Relaxed structures from a DFT study of one Mo atom on free-standing graphene with a six-atom hole (one ring) whose 6 rim atoms are replaced by O

They can include metastable forms and reference structures, such as a clean host or a free molecule. Learned potentials proposed many of the starting structures, and made any amorphous part.

A slab (C60MoO6, net moment 2 μB), relaxed in r2SCAN+rVV10:
67
Lattice="14.7285 0 0 -7.3642 12.7552 0 0 0 14" pbc="T T F"
O 12.519 2.064 5.976
C 12.388 3.014 6.901
Mo 13.038 0.577 7.145
O 0.018 2.917 7.298
C 11.096 3.566 7.286
C 9.877 2.8 7.397
C -1.178 3.642 7.367
O 2.438 1.421 7.544
C 8.635 3.51 7.518
C 3.632 0.704 7.629
C 4.883 1.396 7.633
C 7.369 1.401 7.629
C 9.871 1.359 7.556
C 2.435 2.815 7.597
C 4.906 2.82 7.64
C 7.385 2.809 7.588
C 1.23 3.539 7.55
C 6.14 3.521 7.634
C 8.608 4.943 7.595
C 11.058 4.961 7.562
C 11.063 0.56 7.677
C 6.118 0.698 7.667
C 8.611 0.687 7.671
C 3.666 3.527 7.672
C 3.68 4.941 7.749
C 6.139 4.946 7.684
C -1.217 4.991 7.694
C 1.236 4.951 7.726
C -2.458 5.684 7.698
C 7.372 5.661 7.679
C 9.816 5.664 7.651
C 9.804 7.094 7.748
O -4.946 11.346 7.733
C -1.265 12.042 7.744
C -3.744 12.054 7.703
C 4.918 5.649 7.762
C 0.01 5.681 7.8
C 2.456 5.652 7.806
C -2.47 7.098 7.804
C 4.911 7.075 7.836
C 7.362 7.078 7.757
C -3.709 7.812 7.79
C 6.131 7.794 7.824
C 8.582 7.813 7.772
C -3.73 9.228 7.798
C 8.559 9.24 7.799
C -2.492 9.93 7.817
O 7.338 9.918 7.833
C -4.957 9.953 7.775
C -0.033 11.324 7.824
C -2.503 11.353 7.759
C 1.204 12.026 7.813
C -0.01 7.08 7.885
C 2.445 7.073 7.895
C -1.25 7.797 7.876
C 1.22 7.775 7.924
C 3.683 7.777 7.905
C -1.265 9.218 7.875
C 1.206 9.188 7.945
C 6.137 9.217 7.872
C -0.027 9.917 7.896
C 4.914 9.9 7.943
C 2.401 11.275 7.926
C 3.592 11.972 7.905
C 3.682 9.187 7.955
C 2.426 9.87 7.971
O 4.857 11.292 8.024

A slab (C60MoO6), relaxed in r2SCAN+rVV10:
67
Lattice="14.7285 0 0 -7.3642 12.7552 0 0 0 14" pbc="T T F"
O 12.544 1.617 6.189
O 5.184 11.139 6.191
C 12.374 2.853 6.702
C 5.011 9.902 6.699
O 0.018 2.887 6.81
C 6.188 9.167 6.85
O 7.383 9.867 6.808
C 3.603 0.705 6.932
O 2.415 1.429 6.882
C 2.427 2.823 6.895
C 1.225 3.548 6.874
C 3.652 3.54 6.925
C 11.091 3.505 6.905
C -1.177 3.588 6.854
C 8.606 4.941 6.938
C 11.07 4.928 6.935
C -1.203 4.988 6.935
C 1.244 4.97 6.913
C 3.676 4.957 6.927
C 6.131 4.952 6.941
C 9.83 5.642 6.946
C -2.443 5.668 6.93
C 0.02 5.697 6.933
C 2.464 5.683 6.93
C 4.914 5.663 6.929
C 7.374 5.652 6.932
C -2.45 7.092 6.937
C 0.01 7.103 6.938
C 2.467 7.113 6.945
C 4.921 7.087 6.922
C 7.384 7.057 6.928
C 9.828 7.072 6.933
C -3.688 7.798 6.934
C -1.233 7.803 6.949
C 1.242 7.814 6.941
C 3.706 7.827 6.931
C 6.161 7.767 6.928
C 8.609 7.785 6.913
C -3.712 9.215 6.932
C 8.589 9.207 6.875
C 3.728 9.251 6.903
C -4.937 9.932 6.899
O -4.949 11.325 6.885
C -3.761 12.05 6.934
C 4.848 1.402 6.981
C 4.882 2.827 6.961
C 7.349 2.822 7.042
C 6.114 3.529 6.976
C 8.602 3.523 7
C -1.25 9.226 6.984
C 1.239 9.232 7.004
C -2.482 9.928 6.968
C -0.015 9.933 7.047
C -2.516 11.353 6.985
C 6.076 0.706 7.058
C 7.312 1.417 7.125
C 9.83 2.819 7.069
C 2.467 9.937 7.069
C -0.052 11.338 7.128
C -1.288 12.049 7.06
Mo 12.655 0.001 7.24
C 8.53 0.715 7.312
C 1.166 12.041 7.313
C 9.754 1.44 7.397
C 2.391 11.316 7.398
C 10.845 0.671 7.811
C 3.481 12.087 7.809

A slab (C60MoO6, net moment 4 μB), relaxed in r2SCAN+rVV10:
67
Lattice="14.7285 0 0 -7.3642 12.7552 0 0 0 14" pbc="T T F"
C 3.615 0.691 6.113
C 6.094 0.694 6.119
C 8.576 0.694 6.12
C 11.055 0.691 6.113
O 2.417 1.399 6.104
C 4.858 1.39 6.117
C 7.335 1.408 6.12
C 9.812 1.39 6.118
O 12.254 1.399 6.105
O -0.029 2.812 6.104
C 2.402 2.792 6.113
C 4.869 2.816 6.118
C 7.335 2.815 6.12
C 9.801 2.816 6.118
C 12.268 2.792 6.113
C -1.242 3.495 6.113
C 1.184 3.495 6.113
C 3.629 3.519 6.117
C 6.095 3.524 6.12
C 8.575 3.523 6.12
C 11.041 3.519 6.118
C -1.258 4.921 6.118
C 1.2 4.921 6.117
C 3.645 4.937 6.119
C 11.025 4.937 6.12
C 6.101 4.951 6.12
C 8.568 4.951 6.12
C -2.479 5.644 6.12
C -0.029 5.644 6.118
C 2.42 5.644 6.119
C 4.883 5.655 6.12
C 7.335 5.671 6.12
C 9.787 5.655 6.12
C -2.482 7.075 6.12
C -0.029 7.059 6.12
C 2.423 7.075 6.12
C 4.885 7.086 6.119
C 7.335 7.087 6.118
C 9.784 7.086 6.12
C -3.72 7.793 6.12
C -1.263 7.779 6.12
C 1.204 7.779 6.12
C 3.661 7.793 6.119
C 6.106 7.81 6.117
C 8.564 7.809 6.118
C -3.736 9.212 6.118
C -1.269 9.207 6.12
C 1.211 9.207 6.12
C 3.677 9.212 6.117
C 6.122 9.235 6.113
C 8.548 9.235 6.113
C -4.962 9.938 6.113
C -2.495 9.915 6.118
C -0.029 9.915 6.12
C 2.437 9.915 6.118
C 4.904 9.939 6.113
O 7.335 9.919 6.104
O -4.948 11.331 6.104
C -2.506 11.341 6.117
C -0.029 11.323 6.12
C 2.448 11.341 6.117
O 4.889 11.331 6.104
C -3.749 12.039 6.113
C -1.27 12.036 6.119
C 1.212 12.036 6.12
C 3.691 12.039 6.113
Mo 7.36 12.75 7.896

A slab (C60MoO6, net moment 2 μB), relaxed in r2SCAN+rVV10:
67
Lattice="14.7285 0 0 -7.3642 12.7552 0 0 0 14" pbc="T T F"
C 3.649 0.699 6.998
C 6.123 0.707 6.991
C 8.602 0.707 6.987
C 11.077 0.699 6.99
O 2.428 1.402 6.998
C 4.885 1.406 6.99
C 7.363 1.418 6.982
C 9.841 1.407 6.983
O 12.298 1.403 6.988
O -0.002 2.805 7.008
C 2.427 2.811 7
C 4.896 2.828 6.986
C 7.363 2.831 6.976
C 9.83 2.828 6.978
C 12.297 2.813 6.993
C -1.222 3.51 7.004
C 1.218 3.509 7.007
C 3.66 3.529 6.994
C 6.126 3.538 6.979
C 8.599 3.538 6.975
C 11.066 3.529 6.987
C -1.227 4.935 7.012
C 1.224 4.936 7.014
C 3.673 4.95 6.999
C 6.131 4.963 6.982
C 8.594 4.963 6.979
C 11.053 4.951 6.994
C -2.451 5.657 7.008
C -0.001 5.655 7.02
C 2.448 5.657 7.011
C 4.909 5.669 6.993
C 7.363 5.68 6.981
C 9.818 5.669 6.989
C -2.456 7.087 7.015
C -0.001 7.075 7.025
C 2.453 7.087 7.017
C 4.913 7.098 6.999
C 7.363 7.1 6.989
C 9.813 7.099 6.997
C -3.691 7.805 7.009
C -1.232 7.793 7.024
C 1.23 7.793 7.024
C 3.689 7.806 7.01
C 6.137 7.82 6.995
C 8.589 7.82 6.995
C -3.704 9.227 7.013
C -1.237 9.218 7.023
C 1.236 9.218 7.022
C 3.701 9.226 7.011
C 6.143 9.247 7
C 8.584 9.245 7
C -4.935 9.944 7.008
C -2.468 9.928 7.018
C -0.001 9.925 7.021
C 2.466 9.928 7.015
C 4.934 9.944 7.004
O 7.363 9.95 6.997
C -2.479 11.349 7.01
C -0.002 11.338 7.009
C 2.476 11.35 7.005
O -4.936 11.353 7.011
O 4.933 11.354 7.004
C -1.241 12.049 7.003
C 1.239 12.049 7
C -3.715 12.057 7.006
C 3.713 12.058 6.999
Mo 7.358 12.752 7.001
